Relaxed surfaces of Ti3Hf2C4 (C2/m)

Miller indices refer to the conventional cell with roughly a = 10.4 Å, b = 3.1 Å, c = 7.7 Å, beta = 118.8°. A slab's termination, or an adsorbate's site, needn't be the most stable one. Unless it was free, the lattice is the bulk crystal's, which may come from another functional.

A (001) slab with F added as an adsorbate (C24FHf12Ti18), relaxed in r2SCAN with the first 27 atoms held:
55
Lattice="-4.7879 5.2908 0 -4.7879 -5.2908 0 0 0 26.6507" pbc="T T F"
Ti -7.979 -0.4 6.346
Ti -4.788 -0.4 6.346
Ti -1.596 -0.4 6.346
C -4.787 -4.464 6.723
C -6.383 0.827 6.723
C -3.191 0.827 6.723
Hf -6.383 -2.933 7.447
Hf -3.191 -2.933 7.447
Hf -4.787 2.358 7.447
C -7.979 -1.425 8.081
C -4.787 -1.425 8.081
C -1.595 -1.425 8.081
Ti -6.384 -0.018 8.82
Ti -3.192 -0.018 8.82
Ti -4.788 5.273 8.82
C -7.979 1.415 9.439
C -4.788 1.415 9.439
C -1.596 1.415 9.439
Hf -4.787 -2.413 10.122
Hf -6.383 2.878 10.122
Hf -3.192 2.878 10.122
C -6.384 -0.882 10.803
C -3.192 -0.882 10.803
C -4.788 4.408 10.803
Ti -7.98 0.388 11.31
Ti -4.788 0.388 11.31
Ti -1.596 0.388 11.31
Ti -6.389 -1.55 12.836
Ti -3.186 -1.55 12.836
Ti -4.787 3.741 12.838
C -7.975 -0.279 13.35
C -4.787 -0.277 13.343
C -1.599 -0.279 13.35
Hf -4.787 -4.047 14.02
Hf -6.378 1.254 14.033
Hf -3.197 1.254 14.033
C -6.386 -2.578 14.706
C -3.189 -2.578 14.706
C -4.787 2.719 14.711
Ti -4.787 -1.153 15.312
Ti -7.989 -1.146 15.339
Ti -1.586 -1.146 15.339
C -4.787 -5.036 16.067
C -6.373 0.263 16.076
C -3.201 0.263 16.076
Hf -6.38 -3.514 16.688
Hf -3.194 -3.514 16.688
Hf -4.787 1.771 16.731
C -4.787 -2.03 17.355
C -6.386 3.291 17.461
C -3.188 3.291 17.461
Ti -6.322 -0.752 17.8
Ti -3.252 -0.752 17.799
Ti -4.787 4.519 17.816
F -4.787 0.405 18.69
